Relaxed structures: Al0.8125Ga0.1875As0.875Sb0.125/Al0.25Ga0.75As on GaAs(001)

Each layer is strained to the substrate's lattice, and an alloy is one quasirandom cell.

A superlattice of the two layers (Al26As45Ga22Sb3), relaxed in r2SCAN:
96
Lattice="7.9917 0 0 0 7.9917 0 0 0 34.3521" pbc="T T T"
Al 3.997 0.022 0.726
Al 4.011 3.975 0.706
Al 7.973 3.996 0.742
Al 7.984 -0.001 0.762
As 2.015 3.965 2.105
As 2.013 0.023 2.158
As 5.971 0.027 2.17
As 5.973 3.972 2.165
Ga 2.073 5.962 3.501
Ga 5.902 5.995 3.55
Al 2.004 2.024 3.595
Al 5.984 2 3.637
As 0.019 2.036 5.039
As 3.973 2.022 5.049
Sb 0.014 5.978 5.045
As 3.965 5.969 5.036
Al 3.9 7.989 6.423
Al 0.112 0.113 6.516
Al 3.987 3.995 6.518
Al 0 3.905 6.613
As 2.029 0.02 7.999
Sb 5.978 0.005 7.987
As 2.017 3.978 7.993
As 5.968 3.976 7.993
Al 2.015 2.004 9.442
Ga 1.999 5.988 9.417
Al 5.979 2.087 9.526
Al 5.996 5.89 9.503
As 0.024 2.015 10.892
As 3.973 2.015 10.896
As 0.021 5.973 10.892
As 3.977 5.974 10.892
Al 3.993 0.009 12.284
Al 0.029 3.995 12.338
Al 3.969 3.984 12.321
Al 0.004 7.988 12.301
As 2.012 0.019 13.719
As 5.981 0.018 13.709
As 5.98 3.975 13.714
As 2.013 3.972 13.767
Ga 2.079 6.002 15.12
Ga 5.914 5.991 15.099
Al 2.001 1.985 15.201
Al 5.992 1.997 15.178
As 4.003 1.993 16.611
As 7.987 1.992 16.615
As 4.002 5.997 16.609
Sb 7.985 6.007 16.629
Ga 4.004 0.004 18.044
Ga 4 3.991 18.037
Al 0 0.111 18.15
Ga 0 3.911 18.122
As 2.026 0.018 19.508
As 5.972 0.019 19.515
As 2.022 3.979 19.501
As 5.975 3.976 19.504
Al 2.025 2 20.935
Ga 5.963 2.001 20.949
Al 2.003 5.992 20.9
Ga 5.992 5.991 20.909
As 0.002 1.999 22.326
As 0.004 5.993 22.32
As 3.995 5.992 22.328
As 3.99 2 22.377
Ga 7.99 3.998 23.748
Ga 7.989 7.99 23.747
Ga 3.999 4.008 23.766
Ga 3.999 7.98 23.764
As 1.996 3.997 25.17
As 5.997 3.999 25.173
As 1.994 7.991 25.171
As 5.998 7.988 25.174
Al 1.996 2 26.584
Ga 5.994 2 26.587
Ga 1.995 5.992 26.583
Ga 5.996 5.992 26.589
As 0.002 1.997 28.002
As 3.993 1.999 28.002
As 0 5.995 28.002
As 3.995 5.993 28.002
Ga 0 3.999 29.416
Ga 3.996 3.997 29.423
Al 0.002 7.991 29.414
Ga 3.996 7.991 29.421
As 1.994 3.999 30.841
As 5.997 4.001 30.836
As 1.991 7.988 30.837
As 6 7.986 30.827
Al 1.986 1.996 32.245
Ga 5.999 1.993 32.239
Al 1.997 5.996 32.26
Ga 5.992 5.998 32.257
As 3.995 1.994 33.637
As 7.986 1.993 33.68
As 3.996 5.998 33.68
As 7.989 5.999 33.686
